Relaxed surfaces of ZnRu5Al7 (P4/nmm)

Miller indices refer to the conventional cell with roughly a = 3.1 Å, c = 37.0 Å. A slab's termination, or an adsorbate's site, needn't be the most stable one. Unless it was free, the lattice is the bulk crystal's, which may come from another functional.

A (001) slab (14 Al, 10 Ru and 2 Zn atoms), relaxed in r2SCAN:
26
Lattice="3.0849 0 0 0 3.0849 0 0 0 49.9529" pbc="T T F"
Zn 2.314 2.314 7.285
Ru 0.771 0.771 8.695
Al 2.314 2.314 9.929
Al 0.771 0.771 11.503
Ru 2.314 2.314 12.763
Al 0.771 0.771 14.275
Ru 2.314 2.314 15.784
Al 0.771 0.771 17.042
Al 2.314 2.314 18.639
Ru 0.771 0.771 19.899
Al 2.314 2.314 21.408
Ru 0.771 0.771 22.917
Al 2.314 2.314 24.177
Al 0.771 0.771 25.776
Ru 2.314 2.314 27.036
Al 0.771 0.771 28.545
Ru 2.314 2.314 30.054
Al 0.771 0.771 31.314
Al 2.314 2.314 32.911
Ru 0.771 0.771 34.169
Al 2.314 2.314 35.678
Ru 0.771 0.771 37.19
Al 2.314 2.314 38.45
Al 0.771 0.771 40.024
Ru 2.314 2.314 41.258
Zn 0.771 0.771 42.668
